Relaxed point defects in AgGaTe2 (P-4m2)

Each is one defect in a periodic cell, named by the atoms that it adds and removes. Nearby atoms may have rearranged, and its site needn't be the most stable one. Unless it was free, the lattice is the bulk crystal's, which may come from another functional.

Ag in place of one Ga atom (Ag13Ga11Te24, charge -2), relaxed in r2SCAN+rVV10:
48
Lattice="-4.3058 -8.6115 -6.5095 4.3058 -8.6115 6.5095 -8.6115 4.3058 6.5095" pbc="T T T"
Ga -6.454 -6.459 -3.364
Ga -2.159 -10.747 -3.152
Ag -2.15 -6.473 -3.249
Te -2.152 -12.957 -1.716
Te -6.451 -8.578 -1.726
Te -6.46 -4.341 -1.745
Te -2.151 -8.701 -1.622
Te -2.149 -4.224 -1.644
Ag -4.295 -12.926 0.006
Ag -0.015 -12.911 -0.006
Ag -8.601 -8.602 -0.013
Ag -4.317 -8.644 0.015
Ag -8.561 -4.33 0.016
Ag -4.316 -4.264 -0.016
Ag -0.042 0.001 0.013
Te -0.079 -15.066 1.642
Te 0.002 -6.451 1.648
Te -8.52 -2.16 1.641
Te -4.346 -10.78 1.733
Te 0.001 -10.772 1.718
Te -8.631 -6.478 1.739
Te -4.317 -6.449 1.679
Te -4.255 -2.141 1.712
Te 0.043 -2.14 1.734
Ga -2.153 -10.79 3.247
Ga -2.14 -6.451 3.21
Ga 2.129 -6.458 3.231
Ga -6.458 -2.134 3.17
Ga -6.478 -10.78 3.303
Ga 2.104 -10.785 3.347
Ga -6.458 -6.454 3.259
Ga -2.111 -2.126 3.251
Te -6.434 -8.605 4.833
Te -2.137 -8.599 4.763
Te 2.144 -8.573 4.786
Te -6.436 -4.28 4.78
Te -2.133 -4.306 4.785
Te -6.457 -0.008 4.798
Te -6.465 -12.93 4.854
Ag -4.24 -8.6 6.529
Ag 0.004 -8.605 6.508
Ag -8.586 -4.347 6.498
Ag -4.293 -4.312 6.503
Ag -8.608 0.061 6.508
Te -0.09 -6.461 8.224
Te -4.375 -6.446 8.239
Te -4.303 -2.151 8.213
Ga -2.22 -6.457 9.782

Ag in place of one Ga atom (Ag13Ga11Te24, charge -1, atomic moments summing to 0.7 μB), relaxed in r2SCAN+rVV10:
48
Lattice="-4.3058 -8.6115 -6.5095 4.3058 -8.6115 6.5095 -8.6115 4.3058 6.5095" pbc="T T T"
Ga -6.479 -6.462 -3.344
Ga -2.141 -10.728 -3.18
Ag -2.149 -6.462 -3.236
Te -2.16 -12.941 -1.728
Te -6.452 -8.582 -1.722
Te -6.445 -4.336 -1.749
Te -2.148 -8.691 -1.614
Te -2.146 -4.226 -1.627
Ag -0.025 -12.934 -0.014
Ag -8.607 -8.598 -0.009
Ag -4.317 -8.648 0.015
Ag -8.557 -4.309 0.005
Ag -4.316 -4.276 -0.005
Ag 0 -4.243 0.021
Te 0.009 -6.458 1.648
Te -0.07 -15.067 1.666
Te -4.347 -10.782 1.723
Te 0.002 -10.801 1.704
Te -8.614 -6.459 1.724
Te -4.321 -6.457 1.675
Te -8.53 -2.156 1.662
Te -4.263 -2.142 1.703
Te 0.035 -2.116 1.725
Ga -2.167 -10.787 3.245
Ga -2.151 -6.449 3.21
Ga -6.453 -2.134 3.182
Ga -6.476 -10.776 3.298
Ga 2.125 -10.797 3.327
Ga -6.453 -6.447 3.265
Ga -2.13 -2.127 3.256
Te -6.438 -8.604 4.83
Te -2.128 -8.602 4.756
Te 2.14 -8.584 4.78
Te -6.442 -4.279 4.79
Te -2.133 -4.305 4.782
Te -6.464 -0.009 4.807
Te -6.463 -12.923 4.852
Ag -4.244 -8.611 6.518
Ag 0.002 -8.603 6.508
Ag 4.255 -8.594 6.518
Ag -8.592 -4.361 6.514
Ag -4.295 -4.321 6.505
Ag 0.008 -4.315 6.512
Te -4.354 -6.46 8.233
Te -0.088 -6.459 8.216
Te -4.298 -2.154 8.207
Ga -6.47 -2.153 9.736
Ga -2.209 -6.462 9.792

Ga in place of one Te atom (Ag12Ga13Te23, charge +1), relaxed in r2SCAN+rVV10:
48
Lattice="-4.3058 -8.6115 -6.5095 4.3058 -8.6115 6.5095 -8.6115 4.3058 6.5095" pbc="T T T"
Ga -4.29 -6.77 -4.535
Ga -6.553 -6.493 -3.458
Te -6.462 -4.41 -1.769
Te -2.271 -12.922 -1.705
Te -6.42 -8.557 -1.71
Te -2.024 -8.554 -1.661
Te -2.114 -4.359 -1.683
Ag -4.224 -8.626 -0.039
Ag -8.537 -4.365 0.049
Ag -4.317 -4.315 -0.041
Ag -0.006 -4.127 0.116
Ag 0.062 -8.729 0.223
Te -4.33 -10.761 1.683
Te -8.602 -6.52 1.734
Te -4.331 -6.472 1.68
Te 0.001 -6.403 1.684
Te -8.492 -2.165 1.676
Te -4.303 -2.194 1.72
Te -0.024 -10.998 1.761
Te 0.002 -1.933 1.804
Ga -10.675 -2.171 3.131
Ga -6.46 -10.766 3.249
Ga -2.184 -6.458 3.223
Ga -2.222 -10.83 3.277
Ga 2.154 -10.83 3.306
Ga -6.447 -6.463 3.277
Ga -10.699 -6.398 3.33
Ga -6.433 -2.157 3.302
Ga -2.22 -2.114 3.327
Te -2.115 -8.63 4.748
Te -6.372 -8.639 4.828
Te 2.105 -8.605 4.808
Te -6.509 -4.323 4.842
Te -2.174 -4.308 4.791
Te -6.41 -12.872 4.865
Te -6.478 -0.003 4.862
Ag -8.635 -8.518 6.283
Ag -8.629 -12.868 6.479
Ag -0.033 -8.656 6.549
Ag -4.2 -8.602 6.533
Ag -4.335 -4.329 6.49
Ag -4.272 -0.025 6.481
Ag -0.086 -4.328 6.568
Te -4.353 -6.453 8.242
Te -0.188 -6.49 8.208
Te -4.297 -2.171 8.209
Ga -6.442 -2.148 9.75
Ga -2.25 -6.457 9.84

Ga in place of one Ag atom (Ag11Ga13Te24, charge +2), relaxed in r2SCAN+rVV10:
48
Lattice="-4.3058 -8.6115 -6.5095 4.3058 -8.6115 6.5095 -8.6115 4.3058 6.5095" pbc="T T T"
Ga -6.561 -6.499 -3.262
Te -2.171 -12.839 -1.722
Te -6.423 -8.621 -1.716
Te -2.156 -8.61 -1.703
Te -2.203 -4.375 -1.733
Te -6.466 -4.339 -1.735
Ag -4.307 -12.895 -0.003
Ag -4.294 -8.652 0.04
Ag 0.007 -8.612 0.017
Ag -8.58 -4.326 0.023
Ag -4.341 -4.341 -0.002
Ag -0.038 -4.329 -0.045
Te -0.037 -15.108 1.609
Te -0.014 -2.114 1.599
Te -0.002 -10.769 1.724
Te -8.565 -6.492 1.677
Te -4.293 -6.477 1.699
Te 0.027 -6.452 1.716
Te -4.349 -2.172 1.663
Te -8.59 -2.143 1.663
Te -4.341 -10.791 1.754
Ga -2.146 -6.456 3.247
Ga -10.685 -6.396 3.217
Ga -10.706 -2.21 3.215
Ga -2.237 -2.119 3.226
Ga -2.165 -10.76 3.273
Ga -6.499 -10.676 3.281
Ga -6.428 -6.441 3.26
Ga -6.469 -2.179 3.255
Te -6.423 -8.568 4.843
Te -2.08 -8.6 4.809
Te -6.458 -4.306 4.814
Te -2.107 -4.27 4.753
Te -6.454 -0.041 4.826
Te -6.492 -12.91 4.9
Te 2.185 -8.608 4.882
Ag -8.613 -8.584 6.477
Ag -4.235 -8.59 6.492
Ga 4.301 -8.608 6.501
Ag -4.26 -4.296 6.454
Ag -4.275 -0.034 6.49
Ag 0.019 -8.579 6.582
Te -4.319 -6.435 8.2
Te -0.095 -6.413 8.232
Te -4.301 -2.176 8.215
Ga -6.44 -6.534 9.755
Ga -2.234 -6.53 9.797
Ga -6.424 -2.067 9.764

One Ag vacancy (Ag23Ga24Te48, charge -1), loosely relaxed in r2SCAN+rVV10:
95
Lattice="8.6115 12.9173 0 8.6115 -12.9173 0 0 -8.6115 -13.0191" pbc="T T T"
Ag 8.609 -12.954 -12.999
Ag 4.283 -12.908 -13.015
Ag 12.931 -12.91 -13.015
Ag 4.28 -4.32 -13.015
Ag 8.606 -4.265 -13.003
Ag 8.607 -17.383 -12.902
Ag 8.611 0.16 -12.919
Te 8.603 -19.636 -11.404
Te 8.61 2.411 -11.428
Te 8.605 -15.133 -11.334
Te 8.606 -10.775 -11.32
Te 4.282 -10.735 -11.342
Te 12.931 -10.738 -11.341
Te 4.281 -6.49 -11.337
Te 12.926 -6.484 -11.342
Te 8.605 -6.44 -11.321
Te 4.297 -2.153 -11.324
Te 12.906 -2.152 -11.323
Te 8.601 -2.082 -11.34
Ga 6.454 -15.086 -9.768
Ga 10.753 -15.082 -9.766
Ga 6.428 -10.773 -9.777
Ga 10.783 -10.773 -9.777
Ga 2.083 -6.474 -9.81
Ga 6.428 -6.452 -9.775
Ga 15.12 -6.477 -9.814
Ga 10.782 -6.449 -9.773
Ga 6.455 -2.134 -9.77
Ga 10.746 -2.129 -9.77
Ga 6.523 2.163 -9.825
Ga 10.695 2.168 -9.823
Te 6.463 -12.929 -8.216
Te 10.745 -12.926 -8.213
Te 2.157 -8.622 -8.232
Te 6.452 -8.615 -8.221
Te 10.76 -8.613 -8.22
Te 15.052 -8.625 -8.235
Te 2.137 -4.325 -8.234
Te 6.447 -4.291 -8.218
Te 10.763 -4.288 -8.217
Te 15.073 -4.33 -8.237
Te 6.469 0.022 -8.241
Te 10.745 0.025 -8.24
Ag 8.602 -12.915 -6.463
Ag 4.302 -8.628 -6.493
Ag 8.604 -8.619 -6.502
Ag 12.911 -8.628 -6.495
Ag 4.287 -4.298 -6.502
Ag 8.605 -4.294 -6.507
Ag 12.925 -4.291 -6.501
Ag 17.215 -4.31 -6.512
Ag 4.31 0.004 -6.524
Ag 8.608 0.008 -6.509
Ag 12.901 0.004 -6.522
Ag 8.604 4.283 -6.547
Te 8.608 -15.08 -4.787
Te 8.602 -10.764 -4.771
Te 4.299 -6.458 -4.81
Te 12.914 -6.455 -4.81
Te 8.606 -6.448 -4.809
Te 4.288 -2.134 -4.797
Te 8.606 -2.138 -4.804
Te 12.928 -2.133 -4.792
Te 4.284 2.134 -4.787
Te 12.926 2.133 -4.782
Te 8.603 2.154 -4.801
Te 8.602 6.437 -4.828
Ga 6.444 -2.157 -3.252
Ga 10.768 -2.157 -3.251
Ga 10.744 6.475 -3.252
Ga 6.455 -10.834 -3.188
Ga 10.751 -10.833 -3.195
Ga 6.453 -6.486 -3.24
Ga 10.761 -6.485 -3.241
Ga 2.141 -2.092 -3.205
Ga 15.076 -2.09 -3.204
Ga 6.445 2.15 -3.248
Ga 10.762 2.146 -3.247
Ga 6.461 6.476 -3.246
Te 6.487 -8.632 -1.681
Te 10.724 -8.633 -1.686
Te 2.116 -4.295 -1.695
Te 6.454 -4.318 -1.701
Te 10.764 -4.319 -1.703
Te 15.098 -4.294 -1.692
Te 6.43 -0.007 -1.694
Te 10.785 -0.008 -1.692
Te 6.448 4.31 -1.701
Te 10.758 4.31 -1.705
Te 1.911 -0.008 -1.605
Te 15.303 -0.008 -1.601
Ag 4.185 -0.002 -0.103
Ag 13.031 0 -0.105
Ag 8.607 0.002 -0.004
Ag 12.927 4.298 -0.001
